Relaxed structures: R3m InGaZnO4(11-20) on P3121 Te(10-10)

3 cells of InGaZnO4(11-20) on 6 of Te(10-10), with [4-40-1] along [0001]; the film is strained by +4.4% and +3.6% in the plane and −3.4% along its normal. The learned potential PET-MAD placed the film on the substrate, for up to three pairs of terminations. DFT then relaxed up to 6 Å on each side of the interface, with the rest of the substrate held and the rest of the film rigid, and the same atoms of each slab alone.

The interface (33 Ga, 33 In, 132 O, 108 Te and 33 Zn atoms), relaxed in r2SCAN+rVV10:
339
Lattice="0 11.9007 0 -13.3997 0 0 0 0 53.76" pbc="T T F"
Te -10.651 5.838 6.985
Te -6.184 5.838 6.985
Te -1.718 5.838 6.985
Te -10.651 11.788 6.985
Te -6.184 11.788 6.985
Te -1.718 11.788 6.985
Te -12.331 1.902 7.898
Te -7.864 1.902 7.898
Te -3.398 1.902 7.898
Te -12.331 7.852 7.898
Te -7.864 7.852 7.898
Te -3.398 7.852 7.898
Te -10.583 3.876 9.01
Te -6.116 3.876 9.01
Te -1.65 3.876 9.01
Te -10.583 9.826 9.01
Te -6.116 9.826 9.01
Te -1.65 9.826 9.01
Te -12.827 5.936 10.906
Te -8.36 5.936 10.906
Te -3.894 5.936 10.906
Te -12.827 11.886 10.906
Te -8.36 11.886 10.906
Te -3.894 11.886 10.906
Te -10.118 1.983 11.919
Te -5.651 1.983 11.919
Te -1.185 1.983 11.919
Te -10.118 7.934 11.919
Te -5.651 7.934 11.919
Te -1.185 7.934 11.919
Te -12.807 3.967 12.945
Te -8.341 3.967 12.945
Te -3.874 3.967 12.945
Te -12.807 9.917 12.945
Te -8.341 9.917 12.945
Te -3.874 9.917 12.945
Te -10.574 0 14.761
Te -6.107 0 14.761
Te -1.641 0 14.761
Te -10.574 5.95 14.761
Te -6.107 5.95 14.761
Te -1.641 5.95 14.761
Te -12.351 1.983 15.788
Te -7.885 1.983 15.788
Te -3.418 1.983 15.788
Te -12.351 7.934 15.788
Te -7.885 7.934 15.788
Te -3.418 7.934 15.788
Te -10.574 3.967 16.814
Te -6.107 3.967 16.814
Te -1.641 3.967 16.814
Te -10.574 9.917 16.814
Te -6.107 9.917 16.814
Te -1.641 9.917 16.814
Te -12.807 0 18.63
Te -8.341 0 18.63
Te -3.874 0 18.63
Te -12.807 5.95 18.63
Te -8.341 5.95 18.63
Te -3.874 5.95 18.63
Te -10.118 1.983 19.656
Te -5.651 1.983 19.656
Te -1.185 1.983 19.656
Te -10.118 7.934 19.656
Te -5.651 7.934 19.656
Te -1.185 7.934 19.656
Te -12.807 3.967 20.682
Te -8.341 3.967 20.682
Te -3.874 3.967 20.682
Te -12.807 9.917 20.682
Te -8.341 9.917 20.682
Te -3.874 9.917 20.682
Te -10.574 0 22.498
Te -6.107 0 22.498
Te -1.641 0 22.498
Te -10.574 5.95 22.498
Te -6.107 5.95 22.498
Te -1.641 5.95 22.498
Te -12.351 1.983 23.524
Te -7.885 1.983 23.524
Te -3.418 1.983 23.524
Te -12.351 7.934 23.524
Te -7.885 7.934 23.524
Te -3.418 7.934 23.524
Te -10.628 3.973 24.543
Te -6.17 3.987 24.548
Te -6.102 9.887 24.505
Te -1.641 9.917 24.538
Te -1.691 3.997 24.573
Te -10.572 9.933 24.556
Te -3.913 0.061 26.117
Te -12.944 11.742 26.435
Te -8.364 11.71 26.426
Te -8.549 6.114 26.618
Te -12.835 6.004 26.712
Te -3.864 5.88 26.817
Te -10.215 1.719 27.193
Te -5.789 1.811 27.348
Te -1.337 1.793 27.347
Te -10.352 8.027 27.75
Te -5.456 8.045 27.853
Te -1.056 7.978 27.999
Te -8.521 3.787 28.166
Te -12.756 3.707 28.342
Te -3.684 10.207 28.254
Te -4.145 3.76 28.619
Te -12.752 10.059 28.85
Te -8.604 9.982 29.018
In -9.57 0.285 30.699
O -10.585 2.123 30.669
O -12.448 8.788 30.711
O -3.481 0.662 30.772
O -0.329 1.687 30.843
O -7.956 1.864 30.83
In -0.862 3.748 30.813
O -4.694 5.813 30.838
O -1.477 5.779 30.766
O -12.015 6.205 30.834
O -9.082 9 30.766
O -6.068 9.863 30.784
Ga -9.115 3.35 30.924
O -7.849 4.754 30.915
Ga -0.206 7.163 30.859
Zn -10.654 7.81 30.895
In -5.108 7.909 30.886
O -3.432 9.691 30.894
Zn -5.978 4.413 31.04
Ga -4.664 11.119 30.959
Zn -1.616 0.321 31.052
O -11.242 11.545 32.133
In -12.05 1.751 32.223
Ga -6.955 1.381 32.309
Zn -3.803 1.996 32.282
O -5.611 2.891 32.255
O -2.432 3.518 32.271
In -3.085 5.671 32.265
O -6.769 7.51 32.31
In -7.593 9.561 32.302
Zn -12.627 10.046 32.308
O -1.114 10.797 32.308
O -8.293 11.643 32.335
O -5.53 0.131 32.427
O -12.769 3.876 32.352
O -10.01 4.072 32.445
Ga -11.418 5.346 32.375
Zn -8.17 6.05 32.373
O -1.019 8.002 32.374
Ga -2.445 9.272 32.387
O -10 6.793 32.46
O -3.726 7.739 32.536
O -3.346 0.874 33.915
O -0.112 1.532 33.916
O -10.526 1.798 33.905
O -7.736 2.053 33.925
In -0.876 3.648 33.938
O -4.578 5.449 33.944
O -1.589 5.761 33.926
O -12.274 8.839 33.889
O -9.059 9.458 33.942
O -6.044 9.735 33.936
In -9.81 11.578 33.896
Zn -1.501 0.061 33.975
Ga -9.195 3.33 33.964
Zn -5.954 4.007 33.964
O -7.792 4.809 33.959
O -12.218 6.066 33.97
Ga -0.277 7.293 33.951
In -5.331 7.576 33.966
Zn -10.432 8.004 33.982
O -3.244 10.05 33.959
Ga -4.75 11.257 33.968
O -5.509 0.081 35.526
Ga -6.972 1.357 35.526
In -12.016 1.657 35.528
Zn -3.732 2.014 35.522
O -5.585 2.826 35.522
O -2.347 3.489 35.528
O -12.754 3.805 35.528
O -9.976 4.048 35.526
Ga -11.438 5.323 35.526
In -3.082 5.624 35.528
Zn -8.198 5.981 35.522
O -10.051 6.793 35.522
O -6.814 7.456 35.528
O -3.821 7.772 35.528
O -1.043 8.015 35.526
Ga -2.505 9.29 35.526
In -7.549 9.591 35.528
Zn -12.665 9.947 35.522
O -1.118 10.76 35.522
O -11.28 11.423 35.528
O -8.288 11.739 35.528
Zn -1.498 0.03 37.121
O -3.351 0.843 37.121
O -0.114 1.506 37.127
O -10.521 1.822 37.127
O -7.743 2.064 37.125
Ga -9.205 3.34 37.125
In -0.849 3.64 37.127
Zn -5.965 3.997 37.121
O -7.818 4.809 37.121
O -4.58 5.473 37.127
O -1.588 5.789 37.127
O -12.209 6.031 37.125
Ga -0.272 7.307 37.125
In -5.316 7.607 37.127
Zn -10.432 7.964 37.121
O -12.285 8.776 37.121
O -9.047 9.44 37.127
O -6.054 9.756 37.127
O -3.276 9.998 37.125
Ga -4.738 11.274 37.125
In -9.782 11.574 37.127
O -5.509 0.081 38.724
Ga -6.972 1.357 38.724
In -12.016 1.657 38.725
Zn -3.732 2.014 38.72
O -5.585 2.826 38.72
O -2.347 3.489 38.726
O -12.754 3.805 38.726
O -9.976 4.048 38.724
Ga -11.438 5.323 38.724
In -3.082 5.624 38.725
Zn -8.198 5.981 38.72
O -10.051 6.793 38.72
O -6.814 7.456 38.726
O -3.821 7.772 38.726
O -1.043 8.015 38.724
Ga -2.505 9.29 38.724
In -7.549 9.591 38.725
Zn -12.665 9.947 38.72
O -1.118 10.76 38.72
O -11.28 11.423 38.726
O -8.288 11.739 38.726
Zn -1.498 0.03 40.319
O -3.351 0.843 40.319
O -0.114 1.506 40.325
O -10.521 1.822 40.325
O -7.743 2.064 40.323
Ga -9.205 3.34 40.323
In -0.849 3.64 40.324
Zn -5.965 3.997 40.319
O -7.818 4.809 40.319
O -4.58 5.473 40.325
O -1.588 5.789 40.325
O -12.209 6.031 40.323
Ga -0.272 7.307 40.323
In -5.316 7.607 40.324
Zn -10.432 7.964 40.319
O -12.285 8.776 40.319
O -9.047 9.44 40.325
O -6.054 9.756 40.325
O -3.276 9.998 40.323
Ga -4.738 11.274 40.323
In -9.782 11.574 40.324
O -5.509 0.081 41.922
Ga -6.972 1.357 41.922
In -12.016 1.657 41.923
Zn -3.732 2.014 41.918
O -5.585 2.826 41.918
O -2.347 3.489 41.923
O -12.754 3.805 41.924
O -9.976 4.048 41.922
Ga -11.438 5.323 41.922
In -3.082 5.624 41.923
Zn -8.198 5.981 41.918
O -10.051 6.793 41.918
O -6.814 7.456 41.923
O -3.821 7.772 41.924
O -1.043 8.015 41.922
Ga -2.505 9.29 41.922
In -7.549 9.591 41.923
Zn -12.665 9.947 41.918
O -1.118 10.76 41.918
O -11.28 11.423 41.923
O -8.288 11.739 41.924
Zn -1.518 0.03 43.478
O -3.342 0.905 43.537
O -0.125 1.482 43.521
O -10.497 1.79 43.53
O -7.678 2.134 43.514
Ga -9.201 3.324 43.484
In -0.889 3.601 43.493
Zn -5.984 3.997 43.478
O -7.809 4.872 43.537
O -4.592 5.449 43.521
O -1.564 5.757 43.53
O -12.145 6.101 43.514
Ga -0.268 7.291 43.484
In -5.356 7.568 43.493
Zn -10.451 7.964 43.478
O -12.275 8.838 43.537
O -9.058 9.416 43.521
O -6.031 9.724 43.53
O -3.212 10.068 43.514
Ga -4.734 11.258 43.484
In -9.822 11.535 43.493
O -12.652 3.771 44.887
O -3.719 7.738 44.887
O -8.185 11.705 44.887
O -5.479 0.1 45.047
O -9.945 4.067 45.047
O -1.012 8.034 45.047
Ga -6.9 1.365 45.119
Ga -11.366 5.332 45.119
Ga -2.433 9.299 45.119
In -12.027 1.711 45.221
Zn -3.767 2.03 45.191
O -5.588 2.921 45.216
O -2.372 3.577 45.202
In -3.094 5.678 45.221
Zn -8.234 5.997 45.191
O -10.055 6.888 45.216
O -6.838 7.544 45.202
In -7.56 9.645 45.221
Zn -12.701 9.964 45.191
O -1.122 10.854 45.216
O -11.305 11.511 45.202
Zn -1.555 0.498 46.388
Zn -6.021 4.465 46.388
Zn -10.488 8.432 46.388
In -9.533 0.034 46.526
Ga -9.035 3.16 46.499
In -0.6 4.001 46.526
Ga -0.102 7.127 46.499
In -5.066 7.968 46.526
Ga -4.569 11.094 46.499
O -3.437 0.665 46.674
O -7.877 1.7 46.651
O -0.288 1.891 46.662
O -7.904 4.632 46.674
O -12.343 5.667 46.651
O -4.754 5.858 46.662
O -12.371 8.599 46.674
O -3.41 9.633 46.651
O -9.221 9.825 46.662
O -10.47 1.928 46.774
O -1.537 5.895 46.774
O -6.003 9.862 46.774

The strained slab of R3m InGaZnO4(11-20) alone (33 Ga, 33 In, 132 O and 33 Zn atoms), relaxed in r2SCAN+rVV10:
231
Lattice="0 11.9007 0 -13.3997 0 0 0 0 30.24" pbc="T T F"
O -10.474 1.931 7.084
O -1.541 5.898 7.084
O -6.008 9.865 7.084
O -3.444 0.665 7.176
O -7.88 1.712 7.201
O -0.295 1.893 7.188
O -7.911 4.631 7.176
O -12.347 5.679 7.201
O -4.762 5.86 7.188
O -12.377 8.598 7.176
O -3.414 9.646 7.201
O -9.228 9.828 7.188
In -9.543 0.031 7.324
In -0.61 3.998 7.324
In -5.077 7.965 7.324
Ga -9.042 3.162 7.353
Ga -0.109 7.129 7.353
Ga -4.576 11.096 7.353
Zn -1.563 0.502 7.468
Zn -6.029 4.469 7.469
Zn -10.496 8.436 7.469
In -12.033 1.713 8.632
O -5.592 2.92 8.632
O -2.376 3.579 8.641
In -3.1 5.68 8.632
O -10.059 6.887 8.632
O -6.843 7.546 8.64
In -7.566 9.647 8.632
O -1.126 10.854 8.632
O -11.309 11.513 8.64
Ga -6.908 1.367 8.732
Zn -3.768 2.039 8.654
Ga -11.374 5.334 8.732
Zn -8.235 6.006 8.654
Ga -2.442 9.301 8.732
Zn -12.701 9.973 8.654
O -5.489 0.102 8.801
O -9.956 4.068 8.801
O -1.022 8.035 8.801
O -12.664 3.777 8.955
O -3.731 7.744 8.955
O -8.197 11.711 8.955
O -3.345 0.904 10.304
O -0.125 1.489 10.324
O -10.504 1.794 10.316
O -7.688 2.135 10.332
O -7.812 4.87 10.304
O -4.592 5.456 10.324
O -1.571 5.761 10.316
O -12.154 6.102 10.332
O -12.278 8.837 10.304
O -9.058 9.423 10.324
O -6.037 9.728 10.316
O -3.221 10.069 10.332
Zn -1.515 0.041 10.362
Ga -9.207 3.329 10.362
In -0.896 3.605 10.355
Zn -5.982 4.008 10.363
Ga -0.274 7.295 10.362
In -5.363 7.572 10.355
Zn -10.448 7.975 10.363
Ga -4.74 11.262 10.362
In -9.829 11.539 10.355
O -5.514 0.085 11.923
Ga -6.976 1.361 11.922
In -12.02 1.661 11.924
Zn -3.737 2.018 11.919
O -5.589 2.83 11.918
O -2.352 3.493 11.924
O -12.759 3.81 11.924
O -9.981 4.052 11.923
Ga -11.443 5.328 11.922
In -3.087 5.628 11.924
Zn -8.203 5.985 11.919
O -10.056 6.797 11.918
O -6.819 7.46 11.924
O -3.826 7.776 11.924
O -1.048 8.019 11.923
Ga -2.51 9.294 11.922
In -7.554 9.595 11.924
Zn -12.67 9.951 11.919
O -1.123 10.764 11.918
O -11.285 11.427 11.924
O -8.293 11.743 11.924
Zn -1.503 0.034 13.518
O -3.356 0.847 13.517
O -0.119 1.51 13.523
O -10.526 1.826 13.523
O -7.747 2.069 13.522
Ga -9.21 3.344 13.521
In -0.854 3.644 13.523
Zn -5.97 4.001 13.518
O -7.823 4.814 13.517
O -4.585 5.477 13.523
O -1.593 5.793 13.523
O -12.214 6.035 13.522
Ga -0.277 7.311 13.521
In -5.321 7.611 13.523
Zn -10.436 7.968 13.518
O -12.289 8.78 13.517
O -9.052 9.444 13.523
O -6.059 9.76 13.523
O -3.281 10.002 13.522
Ga -4.743 11.278 13.521
In -9.787 11.578 13.523
O -5.514 0.085 15.12
Ga -6.976 1.361 15.12
In -12.02 1.661 15.122
Zn -3.737 2.018 15.117
O -5.589 2.83 15.116
O -2.352 3.493 15.122
O -12.759 3.81 15.122
O -9.981 4.052 15.12
Ga -11.443 5.328 15.12
In -3.087 5.628 15.122
Zn -8.203 5.985 15.117
O -10.056 6.797 15.116
O -6.819 7.46 15.122
O -3.826 7.776 15.122
O -1.048 8.019 15.12
Ga -2.51 9.294 15.12
In -7.554 9.595 15.122
Zn -12.67 9.951 15.117
O -1.123 10.764 15.116
O -11.285 11.427 15.122
O -8.293 11.743 15.122
Zn -1.503 0.034 16.715
O -3.356 0.847 16.715
O -0.119 1.51 16.721
O -10.526 1.826 16.721
O -7.747 2.069 16.719
Ga -9.21 3.344 16.719
In -0.854 3.644 16.721
Zn -5.97 4.001 16.715
O -7.823 4.814 16.715
O -4.585 5.477 16.721
O -1.593 5.793 16.721
O -12.214 6.035 16.719
Ga -0.277 7.311 16.719
In -5.321 7.611 16.721
Zn -10.436 7.968 16.715
O -12.289 8.78 16.715
O -9.052 9.444 16.721
O -6.059 9.76 16.721
O -3.281 10.002 16.719
Ga -4.743 11.278 16.719
In -9.787 11.578 16.721
O -5.514 0.085 18.318
Ga -6.976 1.361 18.318
In -12.02 1.661 18.32
Zn -3.737 2.018 18.314
O -5.589 2.83 18.314
O -2.352 3.493 18.32
O -12.759 3.81 18.32
O -9.981 4.052 18.318
Ga -11.443 5.328 18.318
In -3.087 5.628 18.32
Zn -8.203 5.985 18.314
O -10.056 6.797 18.314
O -6.819 7.46 18.32
O -3.826 7.776 18.32
O -1.048 8.019 18.318
Ga -2.51 9.294 18.318
In -7.554 9.595 18.32
Zn -12.67 9.951 18.314
O -1.123 10.764 18.314
O -11.285 11.427 18.32
O -8.293 11.743 18.32
Zn -1.522 0.034 19.874
O -3.347 0.909 19.934
O -0.13 1.486 19.918
O -10.502 1.794 19.926
O -7.683 2.138 19.91
Ga -9.205 3.328 19.881
In -0.894 3.605 19.89
Zn -5.989 4.001 19.874
O -7.813 4.876 19.934
O -4.596 5.453 19.918
O -1.569 5.761 19.926
O -12.149 6.105 19.91
Ga -0.272 7.295 19.881
In -5.361 7.572 19.89
Zn -10.456 7.968 19.874
O -12.28 8.842 19.934
O -9.063 9.42 19.918
O -6.036 9.728 19.926
O -3.216 10.072 19.91
Ga -4.739 11.262 19.881
In -9.827 11.539 19.89
O -12.657 3.775 21.283
O -3.723 7.742 21.283
O -8.19 11.709 21.283
O -5.484 0.104 21.443
O -9.95 4.071 21.443
O -1.017 8.038 21.443
Ga -6.905 1.369 21.515
Ga -11.371 5.336 21.515
Ga -2.438 9.303 21.515
In -12.032 1.715 21.617
Zn -3.772 2.034 21.587
O -5.593 2.925 21.612
O -2.377 3.581 21.599
In -3.099 5.682 21.617
Zn -8.239 6.001 21.587
O -10.06 6.892 21.612
O -6.843 7.548 21.599
In -7.565 9.649 21.617
Zn -12.705 9.968 21.587
O -1.126 10.858 21.612
O -11.31 11.515 21.599
Zn -1.56 0.502 22.785
Zn -6.026 4.469 22.785
Zn -10.493 8.436 22.785
In -9.537 0.038 22.923
Ga -9.04 3.164 22.895
In -0.604 4.005 22.923
Ga -0.107 7.131 22.895
In -5.071 7.972 22.923
Ga -4.574 11.098 22.895
O -7.881 1.704 23.048
O -12.348 5.671 23.048
O -3.415 9.637 23.048
O -3.442 0.669 23.07
O -0.293 1.895 23.058
O -7.909 4.636 23.07
O -4.759 5.862 23.058
O -12.375 8.603 23.07
O -9.226 9.829 23.058
O -10.475 1.932 23.17
O -1.541 5.899 23.17
O -6.008 9.866 23.17
